Relaxed point defects in NaInMg2Te4 (Pmn21)

Each is one defect in a periodic cell, named by the atoms that it adds and removes. Nearby atoms may have rearranged, and its site needn't be the most stable one. Unless it was free, the lattice is the bulk crystal's, which may come from another functional.

One Te vacancy (In6Mg12Na6Te23, charge +2), relaxed in r2SCAN+rVV10:
47
Lattice="0 7.9385 -7.5587 9.4757 0 -7.5587 -9.4757 -7.9385 -7.5587" pbc="T T T"
Te -0.162 -1.315 -19.756
In -0.633 1.023 -18.42
Te -4.416 1.176 -16.301
Te 2.421 -2.666 -16.154
Te 0.164 -6.386 -16.117
Te -2.411 -2.764 -16.084
Te 6.932 5.211 -16.075
Te 4.731 1.273 -15.982
Te 0.007 1.465 -15.812
Mg -2.241 -5.363 -15.165
In -4.695 -1.431 -15.221
Mg 2.488 2.602 -15.026
Mg -2.419 2.657 -15.014
Na -0.001 -1.445 -14.905
Te -1.711 -4.962 -12.411
Te -4.793 -1.491 -12.398
Te 4.66 -1.661 -12.335
Te 7.122 2.568 -12.34
Te 2.347 2.636 -12.25
Te -2.316 2.71 -12.244
Te 4.723 6.4 -12.157
Na -4.421 -6.466 -12.036
Te -0.1 -1.178 -11.929
Na -4.873 1.374 -11.463
Mg -7.209 -2.484 -11.377
Mg 7.052 5.135 -11.307
Mg 2.334 5.252 -11.276
Mg -2.469 -2.52 -11.207
In -0.001 1.541 -11.24
Na 4.762 1.177 -11.109
Mg 2.317 -2.009 -11.013
Mg -6.781 -5.363 -9.153
Te -2.51 -2.698 -8.461
Te 2.477 5.221 -8.483
Te 2.419 -2.703 -8.39
Te 0.063 1.667 -8.446
Te 4.809 1.25 -8.048
Na -0.045 6.64 -7.732
In -4.802 -1.399 -7.588
Na -0.071 -1.192 -7.568
Mg -2.408 2.602 -7.571
In 4.735 -1.501 -7.374
Mg 2.468 2.664 -7.427
Te 2.222 2.718 -4.569
Te -0.016 -1.377 -4.543
In -0.117 1.291 -3.766
Mg -2.393 -2.623 -3.736

One Te vacancy (In6Mg12Na6Te23, charge -2), relaxed in r2SCAN+rVV10:
47
Lattice="0 7.9385 -7.5587 9.4757 0 -7.5587 -9.4757 -7.9385 -7.5587" pbc="T T T"
Te -0.051 -1.445 -19.565
In 0.771 1.471 -18.93
Te -2.582 -2.686 -16.134
Te 7.07 5.296 -16.088
Te 0.082 -6.162 -15.974
Te 4.686 1.391 -15.971
Te -0.113 1.619 -16.001
Te -4.936 1.401 -15.687
Na -0.004 -1.279 -15.28
Mg 2.269 2.659 -15.106
Mg -2.399 -5.251 -14.993
In -4.767 -1.33 -15.033
Mg -2.47 2.653 -15.012
Te 4.765 -1.483 -12.376
Te 4.698 6.326 -12.361
Te -1.942 -5.319 -12.277
Te 7.204 2.548 -12.334
Te 2.154 2.741 -12.307
Te -4.745 -1.528 -12.235
Te 0.06 -1.374 -12.18
Te -2.488 2.634 -12.198
Mg 2.416 -3.093 -11.958
Na -5.335 1.487 -11.556
Mg -7.17 -2.738 -11.414
Mg -2.296 -2.726 -11.396
In -0.112 1.326 -11.38
Mg 7.1 5.179 -11.397
Na 4.626 1.323 -11.317
Mg 2.322 5.311 -11.259
Na -4.47 -6.662 -11.221
Te 2.559 -2.819 -8.903
Te -2.445 -2.686 -8.567
Te -6.912 -2.629 -8.627
Te -0.011 1.51 -8.531
Te 2.427 5.277 -8.466
Te 4.741 1.279 -8.278
In 4.676 -1.49 -7.639
Na 0.15 -1.416 -7.639
In -4.68 -1.311 -7.624
Mg -2.398 2.646 -7.593
Mg 2.367 2.628 -7.54
Na -0.001 6.824 -7.432
Mg -7.133 -4.895 -6.935
Te 2.392 2.546 -4.74
Te 0.002 -1.283 -4.515
Mg -2.375 -2.647 -3.793
In 0.059 1.432 -3.658

One Te vacancy (In6Mg12Na6Te23, charge +1, atomic moments summing to 0.5 μB), relaxed in r2SCAN+rVV10:
47
Lattice="0 7.9385 -7.5587 9.4757 0 -7.5587 -9.4757 -7.9385 -7.5587" pbc="T T T"
Te -0.074 -1.352 -19.825
In -1.352 0.647 -18.176
Te -2.362 -2.711 -16.183
Te 2.418 -2.644 -16.205
Te -4.415 1.25 -16.227
Te 0.134 -6.352 -16.144
Te 6.94 5.252 -16.06
Te 4.718 1.288 -15.936
Te 0.029 1.5 -15.824
In -4.63 -1.402 -15.245
Mg -2.211 -5.238 -15.057
Mg 2.432 2.603 -15.007
Na 0.023 -1.38 -14.897
Mg -2.315 2.668 -14.948
Te -1.524 -5.001 -12.39
Te -4.76 -1.5 -12.42
Te 7.098 2.513 -12.361
Te 4.635 -1.707 -12.347
Te -2.362 2.702 -12.172
Te 2.348 2.66 -12.219
Te 4.773 6.42 -12.163
Na -4.313 -6.407 -12.07
Te -0.119 -1.176 -11.908
Mg -7.203 -2.521 -11.448
Na -4.966 1.357 -11.412
Mg 7.178 5.133 -11.443
Mg -2.47 -2.654 -11.284
Mg 2.373 5.282 -11.277
In -0.009 1.544 -11.242
Na 4.738 1.135 -11.123
Mg 2.283 -2.05 -11.017
Mg -6.802 -5.351 -9.14
Te -2.531 -2.716 -8.502
Te 2.518 5.261 -8.489
Te 2.441 -2.675 -8.374
Te 0.075 1.675 -8.434
Te 4.853 1.317 -8.065
Na -0.018 6.677 -7.715
In -4.801 -1.409 -7.612
Na -0.104 -1.211 -7.59
Mg -2.404 2.623 -7.586
In 4.741 -1.43 -7.375
Mg 2.487 2.692 -7.441
Te 2.275 2.649 -4.575
Te -0.013 -1.388 -4.544
In -0.112 1.296 -3.781
Mg -2.401 -2.616 -3.718

One Te vacancy (In6Mg12Na6Te23, charge -1, atomic moments summing to 0.4 μB), relaxed in r2SCAN+rVV10:
47
Lattice="0 7.9385 -7.5587 9.4757 0 -7.5587 -9.4757 -7.9385 -7.5587" pbc="T T T"
Te 0.013 -1.277 -19.494
In 0.688 1.69 -19.111
Te -0.037 1.687 -16.171
Te -2.592 -2.661 -16.134
Te 2.505 -2.669 -16.098
Te 7.061 5.265 -16.08
Te 0.024 -6.243 -15.984
Te 4.705 1.327 -15.931
Te -4.9 1.39 -15.632
Na -0.038 -1.186 -15.368
Mg -2.389 2.645 -15.055
Mg 2.309 2.622 -15.09
Mg -2.441 -5.242 -15.043
In -4.799 -1.368 -15.016
Te 4.739 -1.64 -12.359
Te 4.696 6.345 -12.37
Te -2.046 -5.29 -12.313
Te 7.241 2.639 -12.314
Te 2.207 2.709 -12.295
Te -4.776 -1.529 -12.218
Te -0.007 -1.357 -12.242
Te -2.374 2.598 -12.237
Mg 2.303 -2.947 -11.747
Na -5.201 1.453 -11.512
Mg -7.185 -2.723 -11.352
Mg -2.345 -2.707 -11.384
Na 4.7 1.241 -11.386
Mg 7.137 5.293 -11.396
In -0.037 1.319 -11.338
Mg 2.33 5.302 -11.267
Na -4.523 -6.668 -11.186
Te 2.547 -2.826 -8.835
Te -2.44 -2.692 -8.563
Te -0.001 1.487 -8.518
Te 2.407 5.268 -8.472
Te 4.726 1.278 -8.337
In 4.695 -1.462 -7.641
In -4.692 -1.379 -7.602
Na 0.143 -1.413 -7.595
Mg -2.39 2.624 -7.573
Mg 2.376 2.625 -7.534
Na -0.015 6.76 -7.384
Mg -7.18 -5.058 -7.114
Te 2.38 2.581 -4.724
Te -0.004 -1.285 -4.509
Mg -2.339 -2.698 -3.77
In 0.058 1.426 -3.683

One Mg vacancy (In6Mg11Na6Te24, charge -2), relaxed in r2SCAN+rVV10:
47
Lattice="0 7.9385 -7.5587 9.4757 0 -7.5587 -9.4757 -7.9385 -7.5587" pbc="T T T"
Te 0.023 -1.302 -19.592
In 0.025 1.446 -18.82
Te 0.1 -6.092 -16.082
Te -2.496 -2.746 -16.093
Te 7.085 5.342 -16.069
Te 4.739 1.29 -16.018
Te 0.009 1.455 -16.002
Te -4.838 1.364 -15.6
Na 0.18 -1.533 -15.282
Mg -2.35 -5.349 -15.065
In -4.646 -1.308 -15.069
Mg -2.417 2.583 -15.127
Mg 2.405 2.608 -15.142
Te 2.027 -5.213 -12.588
Te 4.748 -1.58 -12.38
Te 7.146 2.703 -12.402
Te -4.716 -1.632 -12.259
Te -2.278 2.688 -12.29
Te 2.25 2.718 -12.337
Te 4.729 6.424 -12.274
Te -2.367 -5.35 -12.238
Te 0.015 -1.316 -12.158
Na -4.968 1.34 -11.623
Mg 2.362 -2.76 -11.428
Na 4.71 1.253 -11.358
In -0.017 1.373 -11.358
Mg -2.321 -2.708 -11.322
Mg 2.337 5.317 -11.285
Mg 7.138 5.29 -11.326
Mg -7.111 -2.696 -11.23
Na -4.881 -6.604 -11.044
Te 2.531 -2.721 -8.598
Te 0.009 1.582 -8.552
Te -6.815 -3.012 -8.516
Te -2.354 -2.698 -8.523
Te 2.514 5.312 -8.506
Te 4.726 1.304 -8.316
In -4.75 -1.456 -7.684
Mg -2.419 2.673 -7.64
Mg 2.391 2.704 -7.552
In 4.754 -1.397 -7.527
Na 0.098 -1.271 -7.528
Na 0.118 6.938 -7.55
Te 2.194 2.666 -4.792
Te -0.006 -1.262 -4.492
Mg -2.354 -2.631 -3.773
In -0.095 1.465 -3.665

One Mg vacancy (In6Mg11Na6Te24, charge -1, atomic moments summing to 0.6 μB), relaxed in r2SCAN+rVV10:
47
Lattice="0 7.9385 -7.5587 9.4757 0 -7.5587 -9.4757 -7.9385 -7.5587" pbc="T T T"
Te 0.041 -1.311 -19.567
In 0.047 1.447 -18.838
Te 0.08 -5.999 -16.11
Te -2.514 -2.697 -16.085
Te 4.717 1.233 -16.01
Te 0.015 1.462 -16.025
Te 7.083 5.329 -16.046
Te -4.802 1.395 -15.671
Na 0.148 -1.499 -15.236
Mg -2.406 -5.336 -15.07
Mg -2.371 2.626 -15.085
Mg 2.41 2.599 -15.128
In -4.725 -1.323 -15.04
Te 2.063 -5.233 -12.649
Te 4.752 -1.599 -12.352
Te 7.133 2.701 -12.404
Te -2.339 -5.334 -12.251
Te -2.263 2.684 -12.274
Te 2.257 2.723 -12.331
Te 4.734 6.424 -12.279
Te -4.72 -1.619 -12.242
Te 0.034 -1.324 -12.153
Na -4.924 1.342 -11.595
Mg 2.37 -2.777 -11.416
Na 4.707 1.249 -11.358
Mg -7.106 -2.747 -11.277
Mg -2.299 -2.697 -11.334
In 0.007 1.37 -11.349
Mg 2.347 5.323 -11.29
Mg 7.13 5.286 -11.334
Na -4.861 -6.608 -11.122
Te 2.525 -2.739 -8.598
Te -0.001 1.575 -8.551
Te -6.836 -3.005 -8.504
Te -2.345 -2.701 -8.534
Te 2.466 5.328 -8.499
Te 4.71 1.296 -8.32
In -4.699 -1.489 -7.621
Mg -2.432 2.649 -7.644
Mg 2.376 2.697 -7.568
In 4.745 -1.408 -7.531
Na 0.098 -1.27 -7.522
Na 0.079 6.975 -7.54
Te 2.195 2.639 -4.805
Te -0.009 -1.264 -4.478
Mg -2.344 -2.637 -3.743
In -0.111 1.456 -3.697

One In vacancy (In5Mg12Na6Te24, charge -3), relaxed in r2SCAN+rVV10:
47
Lattice="0 7.9385 -7.5587 9.4757 0 -7.5587 -9.4757 -7.9385 -7.5587" pbc="T T T"
Te -0.002 -1.287 -19.279
Te -0.018 1.77 -16.233
Te 0.015 -6.224 -16.122
Te -2.6 -2.721 -16.127
Te 2.529 -2.662 -16.102
Te 7.135 5.374 -16.025
Te -4.694 1.316 -15.862
Te 4.707 1.362 -15.864
Na -0.042 -1.1 -15.488
In -4.778 -1.371 -15.06
Mg 2.238 2.616 -15.079
Mg -2.268 2.618 -15.049
Mg -2.432 -5.234 -14.94
Te 2.009 -5.345 -12.352
Te 7.214 2.578 -12.387
Te -2.041 -5.375 -12.312
Te -4.779 -1.577 -12.272
Te 4.773 -1.557 -12.325
Te 2.232 2.716 -12.262
Te 4.755 6.291 -12.295
Te -0.018 -1.319 -12.232
Te -2.339 2.685 -12.221
Mg -2.376 -2.844 -11.485
Mg 2.35 -2.823 -11.534
Na -4.488 -6.658 -11.374
Mg -7.228 -2.731 -11.37
In -0.043 1.335 -11.375
Na -4.994 1.351 -11.413
Mg 7.245 5.196 -11.38
Na 4.71 1.281 -11.344
Mg 2.333 5.315 -11.261
Te 2.578 -2.741 -8.657
Te -2.487 -2.716 -8.615
Te -0.005 1.526 -8.543
Te 2.336 5.345 -8.46
Te 4.728 1.312 -8.315
Na 0.051 -1.401 -7.686
In -4.681 -1.371 -7.594
Mg -2.394 2.688 -7.622
Mg 2.373 2.68 -7.559
In 4.731 -1.407 -7.541
Mg -6.986 -5.211 -7.415
Na 0.016 6.959 -7.103
Te 2.365 2.555 -4.766
Te 0.012 -1.316 -4.593
In 0.035 1.393 -3.751
Mg -2.329 -2.628 -3.725

One In vacancy (In5Mg12Na6Te24, charge -2, atomic moments summing to 0.5 μB), relaxed in r2SCAN+rVV10:
47
Lattice="0 7.9385 -7.5587 9.4757 0 -7.5587 -9.4757 -7.9385 -7.5587" pbc="T T T"
Te 0.009 -1.289 -19.3
Te 0.012 -6.352 -16.192
Te -2.581 -2.685 -16.158
Te -0.047 1.862 -16.211
Te 2.493 -2.668 -16.104
Te 7.119 5.343 -16.03
Te 4.677 1.352 -15.886
Na -0.052 -1.04 -15.66
Te -4.738 1.335 -15.737
In -4.779 -1.398 -15.052
Mg -2.296 -5.201 -15.044
Mg -2.291 2.635 -14.956
Mg 2.241 2.632 -15.044
Te -1.697 -5.261 -12.367
Te 1.682 -5.282 -12.374
Te 7.202 2.55 -12.388
Te -4.755 -1.684 -12.265
Te 4.711 -1.646 -12.342
Te -0.013 -1.209 -12.311
Te 4.779 6.356 -12.28
Te 2.269 2.719 -12.237
Te -2.413 2.647 -12.143
Mg 2.236 -2.726 -11.481
Mg -7.245 -2.78 -11.366
Mg -2.252 -2.713 -11.428
Na -5.176 1.258 -11.423
Mg 7.244 5.185 -11.42
Na -4.288 -6.616 -11.271
Na 4.714 1.194 -11.29
In -0.038 1.41 -11.336
Mg 2.359 5.333 -11.272
Te -2.509 -2.726 -8.593
Te 2.592 -2.726 -8.642
Te 0.019 1.523 -8.514
Te 2.356 5.328 -8.468
Te 4.809 1.349 -8.245
Na 0.048 -1.414 -7.685
In -4.714 -1.371 -7.603
Mg -2.4 2.66 -7.63
Mg -7.126 -5.223 -7.49
In 4.759 -1.387 -7.53
Mg 2.408 2.676 -7.542
Na 0.006 6.842 -7.139
Te 2.428 2.512 -4.744
Te -0.002 -1.365 -4.612
In 0.051 1.35 -3.843
Mg -2.359 -2.643 -3.72

One interstitial Te atom (In6Mg12Na6Te25, charge -2), relaxed in r2SCAN+rVV10:
49
Lattice="0 7.9385 -7.5587 9.4757 0 -7.5587 -9.4757 -7.9385 -7.5587" pbc="T T T"
Te -0.023 -1.173 -19.609
In -0.064 1.571 -18.841
Te -0.025 -6.318 -16.206
Te -2.53 -2.672 -16.091
Te 2.417 -2.7 -16.114
Te 0.015 1.493 -16.076
Te 7.194 5.247 -16.102
Te 4.909 1.236 -15.821
Te -4.736 1.27 -15.749
Mg -2.469 -5.333 -15.231
In -4.778 -1.421 -14.991
Mg -2.324 2.511 -14.942
Mg 2.489 2.417 -14.8
Na -0.133 -1.511 -14.62
Te 2.132 -0.107 -13.261
Te -2.419 -5.358 -12.428
Te 2.194 -5.127 -12.364
Te 7.144 2.802 -12.371
Te 4.893 6.649 -12.431
Te -4.85 -1.442 -12.202
Te -2.029 2.459 -12.193
Te 5.145 -1.861 -12.05
Te 2.295 3.277 -12.139
Na 4.557 1.196 -11.73
Mg 2.317 -2.404 -11.476
Te -0.467 -1.686 -11.427
In 0.354 1.176 -11.416
Mg -7.214 -2.581 -11.312
Na -4.76 1.488 -11.284
Mg -1.877 5.113 -11.343
Mg 7.121 5.401 -11.346
Mg 2.502 5.793 -11.299
Na -4.879 -6.521 -11.193
Mg -2.799 -2.941 -11.078
Te 2.645 -2.936 -8.636
Te 4.736 1.243 -8.585
Te 0.159 1.457 -8.553
Te 2.447 5.344 -8.523
Te -2.729 -2.891 -8.318
Na -0.009 -1.548 -8.073
In 4.783 -1.46 -7.709
Mg 2.469 2.655 -7.678
Mg -7.114 -5.269 -7.576
Mg -2.22 2.613 -7.632
Na 0.036 6.792 -7.48
In -4.852 -1.411 -7.226
Te 2.236 2.803 -4.865
Te 0.135 -1.122 -4.794
In -0.062 1.507 -3.907

One interstitial Te atom (In6Mg12Na6Te25, charge -1, atomic moments summing to 0.6 μB), relaxed in r2SCAN+rVV10:
49
Lattice="0 7.9385 -7.5587 9.4757 0 -7.5587 -9.4757 -7.9385 -7.5587" pbc="T T T"
Te -0.012 -1.23 -19.585
In -0.042 1.513 -18.867
Te -0.006 -6.305 -16.188
Te -2.616 -2.699 -16.1
Te 2.419 -2.67 -16.083
Te 0.015 1.487 -16.09
Te 7.145 5.233 -16.103
Te 4.814 1.195 -15.693
Te -4.703 1.359 -15.746
Mg -2.495 -5.372 -15.295
In -4.82 -1.341 -15.032
Mg -2.28 2.619 -15.009
Na -0.22 -1.463 -14.859
Mg 2.418 2.468 -14.856
Te 1.799 -0.263 -13.058
Te -2.403 -5.478 -12.497
Te 4.903 6.662 -12.412
Te 2.234 -5.201 -12.337
Te 7.138 2.756 -12.328
Te 5.094 -1.933 -12.159
Te -4.842 -1.401 -12.24
Te -2.011 2.499 -12.24
Te 2.474 3.237 -12.174
Na 4.59 1.062 -11.783
Mg -2.771 -2.997 -11.389
Mg 2.361 -2.546 -11.371
Mg -7.172 -2.586 -11.305
In 0.412 1.457 -11.328
Mg -1.925 5.134 -11.326
Mg 7.112 5.37 -11.343
Mg 2.514 5.777 -11.316
Na -4.871 -6.516 -11.172
Te -0.409 -1.698 -11.18
Na -4.693 1.495 -11.179
Te 2.641 -2.91 -8.567
Te -2.606 -2.814 -8.562
Te 4.693 1.232 -8.632
Te 0.136 1.548 -8.52
Te 2.411 5.386 -8.538
Na 0.072 -1.43 -7.877
In 4.787 -1.427 -7.667
Mg 2.489 2.711 -7.664
Mg -7.108 -5.254 -7.555
Mg -2.29 2.622 -7.575
Na -0.017 6.786 -7.462
In -4.752 -1.531 -7.348
Te 2.265 2.799 -4.857
Te 0.118 -1.139 -4.743
In -0.028 1.516 -3.88

One interstitial Mg atom (In6Mg13Na6Te24, charge +2), relaxed in r2SCAN+rVV10:
49
Lattice="0 7.9385 -7.5587 9.4757 0 -7.5587 -9.4757 -7.9385 -7.5587" pbc="T T T"
Te -0.017 -1.299 -19.706
In -0.003 1.346 -18.915
Te 0.003 2.021 -16.226
Te 0.019 -6.31 -15.99
Te -4.587 1.13 -16.035
Te 7.057 5.172 -16.024
Te -2.251 -2.699 -15.916
Te 2.244 -2.686 -15.945
Te 4.71 1.257 -15.821
Mg -2.566 -5.431 -15.272
Na -0.012 -0.668 -15.112
Mg -2.469 2.652 -15.055
In -4.667 -1.489 -14.971
Mg 2.466 2.674 -15.019
Mg 0.013 -3.728 -14.038
Te -2.123 -5.096 -12.488
Te 2.128 -5.134 -12.523
Te -2.272 2.639 -12.285
Te 2.269 2.632 -12.251
Te 4.731 -1.662 -12.199
Te -4.796 -1.464 -12.181
Te 7.214 2.661 -12.229
Te 4.806 6.319 -12.195
Te -0.015 -1.396 -12.063
Na -4.622 -6.631 -11.575
Mg -7.196 -2.621 -11.256
Na 4.745 1.204 -11.311
Na -4.85 1.445 -11.292
In -0.008 1.416 -11.255
Mg 2.403 5.251 -11.266
Mg -2.449 -2.582 -11.205
Mg 7.192 5.255 -11.231
Mg 2.371 -2.648 -11.147
Te -2.675 -2.705 -8.46
Te -0.032 1.408 -8.467
Te 2.62 5.136 -8.483
Te 2.487 -2.669 -8.394
Te 4.622 1.171 -8.277
Mg -6.856 -5.431 -7.762
Na 0.111 6.614 -7.677
Mg -2.387 2.57 -7.48
Mg 2.319 2.564 -7.459
In 4.816 -1.506 -7.433
In -4.882 -1.401 -7.404
Na -0.107 -1.441 -7.407
Te 2.28 2.716 -4.661
Te 0.042 -1.311 -4.361
Mg -2.313 -2.694 -3.692
In 0.016 1.41 -3.712

One interstitial Mg atom (In6Mg13Na6Te24, charge +1, atomic moments summing to 0.5 μB), relaxed in r2SCAN+rVV10:
49
Lattice="0 7.9385 -7.5587 9.4757 0 -7.5587 -9.4757 -7.9385 -7.5587" pbc="T T T"
Te 0.005 -1.319 -19.656
In 0.014 1.349 -18.902
Te 0.012 1.981 -16.207
Te 0.036 -6.296 -15.963
Te -4.558 1.139 -16.009
Te 7.02 5.199 -16.024
Te -2.309 -2.72 -15.936
Te 2.323 -2.695 -15.942
Te 4.732 1.303 -15.803
Mg -2.58 -5.441 -15.296
Na -0.017 -0.775 -15.253
In -4.682 -1.486 -14.974
Mg -2.445 2.699 -15.037
Mg 2.468 2.727 -15.03
Mg 0.024 -3.849 -13.997
Te -2.18 -5.227 -12.489
Te 2.219 -5.232 -12.49
Te -0.013 -1.519 -12.283
Te -2.297 2.692 -12.303
Te 2.241 2.736 -12.299
Te 4.73 -1.59 -12.223
Te -4.758 -1.518 -12.188
Te 4.794 6.325 -12.236
Te 7.18 2.681 -12.14
Na -4.658 -6.68 -11.504
Mg -2.379 -2.657 -11.294
Mg 2.351 -2.661 -11.273
Na 4.641 1.272 -11.336
Na -4.761 1.37 -11.271
Mg 2.4 5.274 -11.262
Mg -7.154 -2.617 -11.218
In -0.008 1.344 -11.195
Mg 7.168 5.291 -11.217
Te -2.609 -2.679 -8.529
Te 2.451 -2.643 -8.5
Te 2.582 5.172 -8.468
Te 4.579 1.205 -8.294
Te -0.047 1.479 -8.294
Mg -6.819 -5.423 -7.736
Na 0.068 6.62 -7.633
In 4.758 -1.483 -7.48
In -4.809 -1.375 -7.44
Na -0.086 -1.4 -7.377
Mg -2.386 2.62 -7.388
Mg 2.298 2.605 -7.399
Te 2.299 2.721 -4.605
Te 0.025 -1.292 -4.325
Mg -2.351 -2.691 -3.703
In 0.01 1.429 -3.706

One interstitial In atom (In7Mg12Na6Te24, charge +3), relaxed in r2SCAN+rVV10:
49
Lattice="0 7.9385 -7.5587 9.4757 0 -7.5587 -9.4757 -7.9385 -7.5587" pbc="T T T"
Te 0.008 -1.234 -19.616
In 0.03 1.421 -18.858
Te 0.039 2.024 -16.169
Te -4.5 1.087 -16.123
Te 0.069 -6.258 -16.015
Te -2.341 -2.827 -15.99
Te 2.401 -2.757 -15.994
Te 7.099 5.2 -16.019
Te 4.742 1.287 -15.869
Na -0.026 -0.813 -15.613
Mg -2.577 -5.546 -15.271
Mg -2.452 2.655 -15.077
In -4.689 -1.49 -14.992
Mg 2.517 2.689 -15.023
In 0.046 -3.695 -14.176
Te 2.14 -5.077 -12.555
Te -2.074 -5.041 -12.503
Te -2.239 2.737 -12.323
Te 2.341 2.679 -12.264
Te 7.231 2.663 -12.297
Te 4.761 -1.621 -12.207
Te -4.774 -1.379 -12.216
Te -0.003 -1.339 -12.218
Te 4.823 6.34 -12.221
Na -4.649 -6.613 -11.67
Mg -7.143 -2.589 -11.321
Na 4.784 1.232 -11.295
Na -4.771 1.515 -11.316
In 0.031 1.508 -11.348
Mg 7.198 5.249 -11.326
Mg 2.434 5.29 -11.266
Mg -2.424 -2.479 -11.246
Mg 2.373 -2.542 -11.178
Te -0.012 1.338 -8.565
Te -2.655 -2.714 -8.52
Te 2.596 5.142 -8.487
Te 2.474 -2.673 -8.437
Te 4.606 1.126 -8.279
Mg -6.738 -5.501 -7.788
Mg -2.324 2.569 -7.556
Na 0.125 6.637 -7.592
In 4.808 -1.554 -7.458
Mg 2.302 2.543 -7.526
Na -0.104 -1.472 -7.371
In -4.784 -1.336 -7.401
Te 2.291 2.769 -4.729
Te 0.079 -1.263 -4.332
In 0.044 1.465 -3.777
Mg -2.282 -2.624 -3.676

One interstitial In atom (In7Mg12Na6Te24, charge +1), relaxed in r2SCAN+rVV10:
49
Lattice="0 7.9385 -7.5587 9.4757 0 -7.5587 -9.4757 -7.9385 -7.5587" pbc="T T T"
Te 0.017 -1.315 -19.648
In 0.002 1.375 -18.867
In 4.709 3.789 -17.808
Te -2.47 -2.716 -16.178
Te -0.003 -6.346 -16.112
Te 2.449 -2.716 -16.084
Te 0 1.61 -16.082
Te 7.03 5.334 -16.105
Te 4.736 1.274 -15.968
Te -4.731 1.249 -15.813
In -4.738 -1.485 -15.174
Na -0.035 -1.258 -15.231
Mg -2.373 -5.278 -15.112
Mg -2.409 2.64 -15.123
Mg 2.376 2.666 -15.131
Te -4.761 -1.861 -12.401
Te 2.28 2.672 -12.365
Te 7.2 2.653 -12.366
Te -2.227 -5.289 -12.328
Te 2.261 -5.238 -12.308
Te 4.712 -1.592 -12.305
Te -2.281 2.73 -12.317
Te 4.75 6.375 -12.323
Te -0.133 -1.219 -12.188
Na -4.721 0.945 -11.615
Mg 2.153 -2.543 -11.437
Mg 2.368 5.275 -11.384
Mg 7.137 5.263 -11.398
Na -4.714 -6.655 -11.299
Mg -7.177 -2.714 -11.31
Mg -2.347 -2.705 -11.324
Na 4.739 1.282 -11.337
In 0 1.456 -11.342
Te 2.423 -2.612 -8.568
Te 0.011 1.639 -8.566
Te 2.445 5.255 -8.611
Te -2.482 -2.702 -8.546
Te 4.74 1.354 -8.328
Mg -7.075 -5.323 -7.568
In -4.758 -1.45 -7.557
Na -0.083 -1.188 -7.616
Mg -2.376 2.666 -7.578
Mg 2.399 2.69 -7.552
In 4.724 -1.309 -7.53
Na 0.072 6.717 -7.546
Te 2.278 2.65 -4.773
Te 0.074 -1.259 -4.613
Mg -2.221 -2.539 -3.84
In 0.006 1.424 -3.786

One interstitial In atom (In7Mg12Na6Te24, charge +2, atomic moments summing to 0.6 μB), relaxed in r2SCAN+rVV10:
49
Lattice="0 7.9385 -7.5587 9.4757 0 -7.5587 -9.4757 -7.9385 -7.5587" pbc="T T T"
Te 0.02 -1.26 -19.583
In 0.033 1.42 -18.875
Te 0.039 1.949 -16.159
Te -4.545 1.151 -16.069
Te 0.054 -6.335 -16.035
Te -2.41 -2.773 -16.036
Te 2.466 -2.72 -16.029
Te 7.077 5.218 -16.049
Te 4.757 1.305 -15.828
Na -0.006 -0.882 -15.513
Mg -2.541 -5.474 -15.252
Mg -2.429 2.681 -15.086
In -4.708 -1.462 -15.036
Mg 2.491 2.692 -15.035
In 0.051 -3.719 -14.107
Te 2.242 -5.169 -12.475
Te -2.167 -5.137 -12.435
Te -4.739 -1.451 -12.251
Te -2.254 2.715 -12.319
Te 2.313 2.698 -12.27
Te 7.233 2.671 -12.28
Te 4.788 6.315 -12.269
Te 4.772 -1.603 -12.248
Te 0.016 -1.267 -12.2
Na -4.694 -6.667 -11.583
Mg -7.108 -2.608 -11.31
Mg 2.375 -2.572 -11.262
Mg -2.367 -2.528 -11.287
Na 4.763 1.25 -11.331
Na -4.728 1.409 -11.273
In 0.019 1.504 -11.303
Mg 2.396 5.297 -11.272
Mg 7.17 5.267 -11.318
Te -2.551 -2.681 -8.536
Te 2.489 -2.683 -8.508
Te -0.005 1.433 -8.514
Te 2.535 5.197 -8.491
Te 4.631 1.179 -8.306
Mg -6.811 -5.451 -7.747
In 4.786 -1.509 -7.505
In -4.733 -1.359 -7.458
Mg -2.339 2.609 -7.521
Mg 2.336 2.596 -7.521
Na 0.074 6.635 -7.527
Na -0.029 -1.408 -7.439
Te 2.283 2.743 -4.729
Te 0.052 -1.281 -4.413
In 0.036 1.432 -3.767
Mg -2.299 -2.637 -3.71

Te in place of one Na atom (In6Mg12Na5Te25, charge +1), loosely relaxed in r2SCAN+rVV10:
48
Lattice="0 7.9385 -7.5587 9.4757 0 -7.5587 -9.4757 -7.9385 -7.5587" pbc="T T T"
Te 0.055 -1.336 -19.642
In 0.051 1.362 -19.002
Te 0.057 1.758 -16.163
Te 0.049 -6.323 -16.078
Te -2.68 -2.729 -16.11
Te 7.013 5.254 -16.089
Te 2.418 -2.519 -15.995
Te -4.765 1.3 -15.937
Te 4.848 1.274 -15.845
Mg -2.344 -5.393 -15.075
Mg -2.437 2.58 -15.086
Mg 2.558 2.641 -15.097
In -4.924 -1.34 -15.044
Te -0.881 -0.78 -14.813
Te 2.325 -5.315 -12.391
Te 4.735 6.33 -12.363
Te -2.249 -5.282 -12.308
Te -4.742 -1.58 -12.273
Te 4.807 -1.577 -12.335
Te -2.289 2.694 -12.316
Te 2.274 2.687 -12.329
Te 7.209 2.686 -12.274
Te 0.006 -1.283 -12.038
Na -4.763 -6.701 -11.419
Mg 2.475 -2.732 -11.445
Na 4.73 1.252 -11.35
Mg 7.161 5.32 -11.431
Mg -2.395 -2.698 -11.31
Na -4.717 1.256 -11.284
In -0.017 1.527 -11.285
Mg 2.353 5.304 -11.347
Mg -7.092 -2.673 -11.195
Te 2.446 -2.716 -8.64
Te 2.408 5.22 -8.56
Te -2.416 -2.752 -8.546
Te 0.027 1.533 -8.506
Te 4.753 1.302 -8.316
Mg -7.049 -5.162 -7.631
In -4.676 -1.451 -7.579
In 4.711 -1.425 -7.611
Na -0.009 6.7 -7.574
Na 0.015 -1.314 -7.515
Mg 2.413 2.641 -7.526
Mg -2.341 2.666 -7.51
Te 2.262 2.714 -4.745
Te 0.015 -1.28 -4.51
Mg -2.314 -2.638 -3.753
In 0.013 1.42 -3.75
